Relaxed surfaces of BaAl2S4 (I422)

Miller indices refer to the conventional cell with roughly a = 7.6 Å, c = 6.0 Å. A slab's termination, or an adsorbate's site, needn't be the most stable one. Unless it was free, the lattice is the bulk crystal's, which may come from another functional.

A (100) slab (8 Al, 4 Ba and 16 S atoms), relaxed in r2SCAN:
28
Lattice="5.8991 0 0 0 7.8187 0 0 0 29.9507" pbc="T T F"
S 4.464 2.62 7.921
S 1.435 5.198 7.921
Al 2.95 3.909 8.987
Al 0 3.909 9.082
Ba 0 0 9.248
S 1.505 2.679 10.257
S 4.394 5.14 10.257
S 4.43 1.201 11.854
S 1.469 6.618 11.854
Ba 2.95 3.909 12.956
Al 0 0 13.085
Al 2.95 0 13.073
S 1.479 1.222 14.273
S 4.42 6.597 14.273
S 4.428 2.687 15.677
S 1.471 5.132 15.677
Al 0 3.909 16.877
Al 2.95 3.909 16.866
Ba 0 0 16.995
S 1.48 2.708 18.097
S 4.419 5.11 18.097
S 4.455 1.231 19.693
S 1.444 6.588 19.693
Ba 2.95 3.909 20.703
Al 2.95 0 20.868
Al 0 0 20.964
S 1.515 1.289 22.03
S 4.384 6.53 22.03
